Relaxed structures: CsNa2CuO2

In CsNa2CuO2, a fraction x of the Cu atoms was replaced by Ag. Every composition used one cell of 12 atoms with 2 of these sites, and the atoms and the lattice relaxed.

CsNa2CuO2 (Fmmm), relaxed in HSE06 (VASP) (doubtful: two programs disagree under PBEsol):
{"group": "Fmmm", "cell": {"a": 6.505, "b": 6.508, "c": 10.193}, "sites": [["Cs", "4a", 0, 0, 0], ["Cu", "4b", 0, 0, 0.5], ["Na", "8f", 0.25, 0.25, 0.25], ["O", "8i", 0, 0, 0.3228]]}

CsNa2CuO2 (started in Fmmm), relaxed in PBEsol (VASP) (doubtful: it relaxed to a cell whose proportions differ from the given one's by over 8%):
{"group": "I4/mmm", "cell": {"a": 4.616, "c": 9.888}, "sites": [["Cs", "2a", 0, 0, 0], ["Cu", "2b", 0, 0, 0.5], ["Na", "4d", 0, 0.5, 0.25], ["O", "4e", 0, 0, 0.3181]]}

CsNa2CuO2 (Fmmm), relaxed in r2SCAN (VASP) (doubtful: two programs disagree under PBEsol):
{"group": "Fmmm", "cell": {"a": 6.495, "b": 6.497, "c": 10.037}, "sites": [["Cs", "4a", 0, 0, 0], ["Cu", "4b", 0, 0, 0.5], ["Na", "8f", 0.25, 0.25, 0.25], ["O", "8i", 0, 0, 0.3201]]}

CsNa2CuO2 (started in Fmmm), relaxed in PBEsol+U (SIESTA):
{"group": "I4/mmm", "cell": {"a": 4.61, "c": 9.805}, "sites": [["Cs", "2a", 0, 0, 0], ["Cu", "2b", 0, 0, 0.5], ["Na", "4d", 0, 0.5, 0.25], ["O", "4e", 0, 0, 0.3152]]}

Cs2Na4CuAgO4 (Cmmm), relaxed in PBEsol (VASP) (doubtful: it relaxed to a cell whose proportions differ from the given one's by over 8%):
{"group": "Cmmm", "cell": {"a": 6.618, "b": 9.972, "c": 6.623}, "sites": [["Ag", "2b", 0, 0.5, 0], ["Cs", "2a", 0, 0, 0], ["Cs", "2c", 0, 0.5, 0.5], ["Cu", "2d", 0, 0, 0.5], ["Na", "8m", 0.25, 0.25, 0.2506], ["O", "4i", 0, 0.2994, 0], ["O", "4j", 0, 0.1808, 0.5]]}

Cs2Na4CuAgO4 (Cmmm), relaxed in r2SCAN (VASP) (doubtful: two programs disagree under PBEsol):
{"group": "Cmmm", "cell": {"a": 6.585, "b": 10.147, "c": 6.59}, "sites": [["Ag", "2b", 0, 0.5, 0], ["Cs", "2a", 0, 0, 0], ["Cs", "2c", 0, 0.5, 0.5], ["Cu", "2d", 0, 0, 0.5], ["Na", "8m", 0.25, 0.25, 0.2504], ["O", "4i", 0, 0.3012, 0], ["O", "4j", 0, 0.1784, 0.5]]}

Cs2Na4CuAgO4 (Cmmm), relaxed in PBEsol+U (SIESTA):
{"group": "Cmmm", "cell": {"a": 6.608, "b": 9.89, "c": 6.614}, "sites": [["Ag", "2b", 0, 0.5, 0], ["Cs", "2a", 0, 0, 0], ["Cs", "2c", 0, 0.5, 0.5], ["Cu", "2d", 0, 0, 0.5], ["Na", "8m", 0.25, 0.25, 0.2512], ["O", "4i", 0, 0.2961, 0], ["O", "4j", 0, 0.1838, 0.5]]}

CsNa2AgO2 (Fmmm), relaxed in HSE06 (VASP) (doubtful: two programs disagree under PBEsol):
{"group": "Fmmm", "cell": {"a": 6.724, "b": 6.728, "c": 10.233}, "sites": [["Ag", "4b", 0, 0, 0.5], ["Cs", "4a", 0, 0, 0], ["Na", "8f", 0.25, 0.25, 0.25], ["O", "8i", 0, 0, 0.303]]}

CsNa2AgO2 (started in Fmmm), relaxed in PBEsol (VASP) (doubtful: it relaxed to a cell whose proportions differ from the given one's by over 8%):
{"group": "I4/mmm", "cell": {"a": 4.748, "c": 10.001}, "sites": [["Ag", "2b", 0, 0, 0.5], ["Cs", "2a", 0, 0, 0], ["Na", "4d", 0, 0.5, 0.25], ["O", "4e", 0, 0, 0.2995]]}

CsNa2AgO2 (started in Fmmm), relaxed in r2SCAN (VASP) (doubtful: two programs disagree under PBEsol):
{"group": "I4/mmm", "cell": {"a": 4.723, "c": 10.191}, "sites": [["Ag", "2b", 0, 0, 0.5], ["Cs", "2a", 0, 0, 0], ["Na", "4d", 0, 0.5, 0.25], ["O", "4e", 0, 0, 0.3016]]}
